Relaxed structures: F-43m GaAs(111)B on Pnma PbBr2(001)

8 cells of GaAs(111)B on 3 of PbBr2(001), with [10-1] along [100]; the film is strained by +2.6% and +0.3% in the plane and −0.5% along its normal. The learned potential PET-MAD placed the film on the substrate, for up to three pairs of terminations. DFT then relaxed up to 6 Å on each side of the interface, with the rest of the substrate held and the rest of the film rigid, and the same atoms of each slab alone.

The strained slab of F-43m GaAs(111)B alone (56 As and 56 Ga atoms), relaxed in r2SCAN+rVV10:
112
Lattice="0 8.0107 0 -14.1952 0 0 0 0 34.56" pbc="T T F"
Ga -13.34 3.919 6.861
Ga -6.243 7.925 6.861
As -3.893 3.918 7.808
As -10.991 7.924 7.808
As -7.372 1.802 8.105
As -0.275 2.029 8.103
As -11.122 3.918 8.088
As -0.275 5.807 8.105
As -7.372 6.034 8.103
As -4.025 7.923 8.088
Ga -8.637 3.919 8.544
Ga -1.54 7.924 8.544
Ga -12.1 1.773 8.94
Ga -5.001 2.058 8.941
Ga -1.706 3.917 8.93
Ga -5.002 5.778 8.94
Ga -12.099 6.063 8.941
Ga -8.803 7.923 8.93
As -8.652 3.918 11.147
As -1.555 7.923 11.147
As -12.197 1.911 11.365
As -5.099 1.92 11.365
As -1.557 3.918 11.358
As -12.197 5.925 11.365
As -5.099 5.917 11.365
As -8.655 7.923 11.358
Ga -9.851 1.915 12.098
Ga -2.754 1.915 12.098
Ga -13.4 3.918 12.098
Ga -6.303 3.918 12.098
Ga -9.851 5.921 12.098
Ga -2.754 5.921 12.098
Ga -13.4 7.923 12.098
Ga -6.303 7.923 12.098
As -9.841 1.915 14.547
As -2.743 1.915 14.547
As -13.389 3.918 14.547
As -6.292 3.918 14.547
As -9.841 5.92 14.547
As -2.743 5.92 14.547
As -13.389 7.923 14.547
As -6.292 7.923 14.547
Ga -7.486 1.915 15.342
Ga -0.388 1.915 15.342
Ga -11.034 3.918 15.342
Ga -3.937 3.918 15.342
Ga -7.486 5.921 15.342
Ga -0.388 5.921 15.342
Ga -11.034 7.923 15.342
Ga -3.937 7.923 15.342
As -7.475 1.915 17.791
As -0.377 1.915 17.791
As -11.024 3.918 17.791
As -3.926 3.918 17.791
As -7.475 5.92 17.791
As -0.377 5.92 17.791
As -11.024 7.923 17.791
As -3.926 7.923 17.791
Ga -12.217 1.915 18.586
Ga -5.12 1.915 18.586
Ga -8.668 3.918 18.586
Ga -1.571 3.918 18.586
Ga -12.217 5.921 18.586
Ga -5.12 5.921 18.586
Ga -8.668 7.923 18.586
Ga -1.571 7.923 18.586
As -12.207 1.915 21.035
As -5.109 1.915 21.035
As -8.658 3.918 21.035
As -1.56 3.918 21.035
As -12.207 5.92 21.035
As -5.109 5.92 21.035
As -8.658 7.923 21.035
As -1.56 7.923 21.035
Ga -9.851 1.915 21.83
Ga -2.754 1.915 21.83
Ga -13.4 3.918 21.83
Ga -6.303 3.918 21.83
Ga -9.851 5.921 21.83
Ga -2.754 5.921 21.83
Ga -13.4 7.923 21.83
Ga -6.303 7.923 21.83
As -9.859 1.916 24.273
As -2.761 1.906 24.272
As -13.414 3.913 24.274
As -6.315 3.914 24.271
As -9.859 5.911 24.272
As -2.761 5.921 24.273
As -13.412 7.919 24.271
As -6.316 7.919 24.274
Ga -3.959 3.914 25.042
Ga -11.057 7.92 25.042
Ga -7.512 1.917 25.111
Ga -0.415 1.905 25.111
Ga -11.058 3.914 25.109
Ga -7.513 5.911 25.111
Ga -0.414 5.922 25.111
Ga -3.961 7.919 25.109
As -3.974 3.912 27.538
As -11.072 7.917 27.538
As -0.557 1.657 27.593
As -7.652 2.155 27.594
As -10.829 3.907 27.598
As -7.655 5.662 27.593
As -0.555 6.161 27.594
As -3.731 7.912 27.598
Ga -5.265 1.758 27.671
Ga -12.367 2.055 27.673
Ga -1.431 3.909 27.678
Ga -12.363 5.763 27.671
Ga -5.269 6.061 27.673
Ga -8.528 7.915 27.678

The interface (56 As, 48 Br, 56 Ga and 24 Pb atoms), relaxed in r2SCAN+rVV10:
184
Lattice="0 8.0107 0 -14.1952 0 0 0 0 56" pbc="T T F"
Br -10.642 7.851 6.844
Br -5.91 7.851 6.844
Br -1.178 7.851 6.844
Br -13.014 2.741 7.489
Br -8.283 2.741 7.489
Br -3.551 2.741 7.489
Pb -13.008 6.066 7.78
Pb -8.276 6.066 7.78
Pb -3.544 6.066 7.78
Pb -10.652 1.814 9.093
Pb -5.92 1.814 9.093
Pb -1.188 1.814 9.093
Br -10.64 4.969 9.264
Br -5.909 4.969 9.264
Br -1.177 4.969 9.264
Br -13.012 7.788 10.046
Br -8.281 7.788 10.046
Br -3.549 7.788 10.046
Br -13.012 3.863 11.735
Br -8.28 3.863 11.735
Br -3.549 3.863 11.735
Pb -10.646 5.88 12.418
Pb -5.915 5.88 12.418
Pb -1.183 5.88 12.418
Br -10.646 1.139 12.539
Br -5.915 1.139 12.539
Br -1.183 1.139 12.539
Br -13.012 6.871 14.039
Br -8.28 6.871 14.039
Br -3.549 6.871 14.039
Pb -13.012 2.13 14.16
Pb -8.28 2.13 14.16
Pb -3.549 2.13 14.16
Br -10.646 4.148 14.843
Br -5.915 4.148 14.843
Br -1.183 4.148 14.843
Br -10.646 0.142 16.523
Br -5.915 0.142 16.523
Br -1.183 0.142 16.523
Pb -13.012 6.136 17.205
Pb -8.28 6.136 17.205
Pb -3.549 6.136 17.205
Br -13.012 2.866 17.326
Br -8.28 2.866 17.326
Br -3.549 2.866 17.326
Br -10.646 5.145 18.826
Br -5.915 5.145 18.826
Br -1.183 5.145 18.826
Pb -10.646 1.875 18.947
Pb -5.915 1.875 18.947
Pb -1.183 1.875 18.947
Br -13.002 7.874 19.577
Br -8.278 7.863 19.599
Br -3.555 7.875 19.581
Br -8.28 3.663 21.238
Br -13.058 3.673 21.317
Br -3.482 3.673 21.314
Br -1.16 0.817 22.098
Br -10.66 0.861 22.074
Br -5.901 0.874 22.074
Pb -10.636 5.746 22.085
Pb -5.918 5.772 22.066
Pb -1.181 5.635 22.227
Pb -8.29 1.956 23.584
Pb -3.53 1.835 23.652
Pb -12.993 1.866 23.663
Br -12.981 6.639 23.807
Br -8.276 6.648 23.826
Br -3.566 6.651 23.757
Br -10.636 3.75 24.257
Br -5.904 3.764 24.255
Br -1.178 3.693 24.705
As -1.06 7.461 26.847
As -11.826 1.321 26.904
As -4.667 1.506 26.903
As -8.159 3.384 26.927
As -4.689 5.369 26.927
As -11.821 5.514 26.942
Ga -12.427 3.425 27.942
Ga -2.575 5.916 27.938
Ga -2.546 0.993 27.961
Ga -9.708 1.851 27.967
Ga -5.863 3.433 27.955
Ga -9.719 4.93 27.957
Ga -13.018 7.423 27.971
Ga -5.267 7.434 27.971
As -9.423 1.375 30.348
As -13.009 3.417 30.327
As -2.298 5.387 30.324
As -9.399 5.455 30.332
As -5.907 7.438 30.334
As -2.31 1.454 30.351
As -5.876 3.416 30.383
As -12.986 7.43 30.394
Ga -7.072 1.436 31.144
Ga -10.624 3.424 31.123
Ga -3.547 3.426 31.143
Ga -14.163 5.434 31.144
Ga -7.059 5.41 31.139
Ga -10.654 7.414 31.144
Ga -3.518 7.419 31.123
Ga -14.164 1.408 31.151
As -14.188 1.418 33.591
As -7.091 1.418 33.591
As -10.639 3.421 33.591
As -3.542 3.421 33.591
As -14.188 5.424 33.591
As -7.091 5.424 33.591
As -10.639 7.426 33.591
As -3.542 7.426 33.591
Ga -11.833 1.419 34.386
Ga -4.736 1.419 34.386
Ga -8.284 3.421 34.386
Ga -1.187 3.421 34.386
Ga -11.833 5.424 34.386
Ga -4.736 5.424 34.386
Ga -8.284 7.427 34.386
Ga -1.187 7.427 34.386
As -11.822 1.418 36.835
As -4.725 1.418 36.835
As -8.274 3.421 36.835
As -1.176 3.421 36.835
As -11.822 5.424 36.835
As -4.725 5.424 36.835
As -8.274 7.426 36.835
As -1.176 7.426 36.835
Ga -9.467 1.419 37.63
Ga -2.37 1.419 37.63
Ga -13.016 3.421 37.63
Ga -5.919 3.421 37.63
Ga -9.467 5.424 37.63
Ga -2.37 5.424 37.63
Ga -13.016 7.427 37.63
Ga -5.919 7.427 37.63
As -9.457 1.418 40.079
As -2.359 1.418 40.079
As -13.005 3.421 40.079
As -5.908 3.421 40.079
As -9.457 5.424 40.079
As -2.359 5.424 40.079
As -13.005 7.426 40.079
As -5.908 7.426 40.079
Ga -7.101 1.419 40.873
Ga -0.004 1.419 40.873
Ga -10.65 3.421 40.873
Ga -3.553 3.421 40.873
Ga -7.101 5.424 40.873
Ga -0.004 5.424 40.873
Ga -10.65 7.427 40.873
Ga -3.553 7.427 40.873
As -14.188 1.418 43.323
As -7.091 1.418 43.323
As -10.639 3.421 43.323
As -3.542 3.421 43.323
As -14.188 5.424 43.323
As -7.091 5.424 43.323
As -10.639 7.426 43.323
As -3.542 7.426 43.323
Ga -11.844 1.407 44.03
Ga -4.748 1.431 44.03
Ga -8.275 3.421 44.036
Ga -11.845 5.436 44.03
Ga -4.746 5.412 44.03
Ga -1.177 7.426 44.036
Ga -1.186 3.422 44.363
Ga -8.284 7.427 44.363
As -11.839 1.418 46.46
As -4.739 1.406 46.46
As -8.311 3.415 46.464
As -11.837 5.411 46.46
As -4.742 5.424 46.46
As -1.213 7.42 46.464
Ga -5.955 3.414 46.692
Ga -13.053 7.419 46.692
As -1.203 3.419 47.058
As -8.301 7.424 47.058
Ga -2.521 1.204 47.559
Ga -9.623 1.626 47.562
Ga -12.767 3.414 47.562
Ga -9.619 5.21 47.559
Ga -2.525 5.631 47.562
Ga -5.669 7.419 47.562
As -10.666 3.415 49.103
As -3.569 7.42 49.103

The strained slab of F-43m GaAs(111)B alone (56 As and 56 Ga atoms), relaxed in r2SCAN+rVV10:
112
Lattice="0 8.0107 0 -14.1952 0 0 0 0 35.84" pbc="T T F"
As -11.785 1.342 6.836
As -4.687 1.486 6.84
As -4.687 5.347 6.839
As -11.785 5.49 6.837
As -8.15 3.416 6.851
As -1.05 7.422 6.853
Ga -2.582 0.957 7.905
Ga -9.681 1.87 7.904
Ga -12.389 3.416 7.899
Ga -5.861 3.417 7.902
Ga -9.68 4.963 7.904
Ga -2.582 5.876 7.905
Ga -12.956 7.422 7.902
Ga -5.291 7.421 7.901
As -9.391 1.375 10.289
As -2.293 1.453 10.289
As -12.992 3.417 10.278
As -5.864 3.417 10.331
As -2.293 5.381 10.29
As -9.391 5.458 10.288
As -12.961 7.422 10.331
As -5.894 7.422 10.28
Ga -14.145 1.399 11.09
Ga -7.048 1.43 11.09
Ga -10.604 3.417 11.067
Ga -3.538 3.417 11.093
Ga -14.145 5.435 11.09
Ga -7.048 5.404 11.09
Ga -10.635 7.422 11.093
Ga -3.506 7.422 11.067
As -14.168 1.415 13.538
As -7.07 1.415 13.538
As -10.619 3.418 13.538
As -3.522 3.418 13.538
As -14.168 5.42 13.538
As -7.07 5.42 13.538
As -10.619 7.423 13.538
As -3.522 7.423 13.538
Ga -11.813 1.415 14.333
Ga -4.715 1.415 14.333
Ga -8.264 3.418 14.333
Ga -1.167 3.418 14.333
Ga -11.813 5.421 14.333
Ga -4.715 5.421 14.333
Ga -8.264 7.423 14.333
Ga -1.167 7.423 14.333
As -11.802 1.415 16.782
As -4.705 1.415 16.782
As -8.253 3.418 16.782
As -1.156 3.418 16.782
As -11.802 5.42 16.782
As -4.705 5.42 16.782
As -8.253 7.423 16.782
As -1.156 7.423 16.782
Ga -9.447 1.415 17.577
Ga -2.349 1.415 17.577
Ga -12.996 3.418 17.577
Ga -5.898 3.418 17.577
Ga -9.447 5.421 17.577
Ga -2.349 5.421 17.577
Ga -12.996 7.423 17.577
Ga -5.898 7.423 17.577
As -9.436 1.415 20.026
As -2.339 1.415 20.026
As -12.985 3.418 20.026
As -5.888 3.418 20.026
As -9.436 5.42 20.026
As -2.339 5.42 20.026
As -12.985 7.423 20.026
As -5.888 7.423 20.026
Ga -14.179 1.415 20.821
Ga -7.081 1.415 20.821
Ga -10.63 3.418 20.821
Ga -3.533 3.418 20.821
Ga -14.179 5.421 20.821
Ga -7.081 5.421 20.821
Ga -10.63 7.423 20.821
Ga -3.533 7.423 20.821
As -14.168 1.415 23.27
As -7.07 1.415 23.27
As -10.619 3.418 23.27
As -3.522 3.418 23.27
As -14.168 5.42 23.27
As -7.07 5.42 23.27
As -10.619 7.423 23.27
As -3.522 7.423 23.27
Ga -11.824 1.403 23.978
Ga -4.727 1.427 23.978
Ga -8.255 3.418 23.983
Ga -11.825 5.433 23.978
Ga -4.726 5.409 23.978
Ga -1.157 7.423 23.983
Ga -1.166 3.418 24.31
Ga -8.263 7.424 24.31
As -11.819 1.415 26.407
As -4.719 1.403 26.408
As -8.29 3.412 26.412
As -11.817 5.408 26.408
As -4.721 5.42 26.407
As -1.193 7.417 26.412
Ga -5.935 3.411 26.639
Ga -13.032 7.416 26.639
As -1.183 3.415 27.005
As -8.28 7.421 27.005
Ga -2.501 1.201 27.506
Ga -9.603 1.623 27.509
Ga -12.747 3.411 27.51
Ga -9.598 5.207 27.506
Ga -2.505 5.628 27.509
Ga -5.649 7.416 27.51
As -10.646 3.412 29.051
As -3.548 7.417 29.051
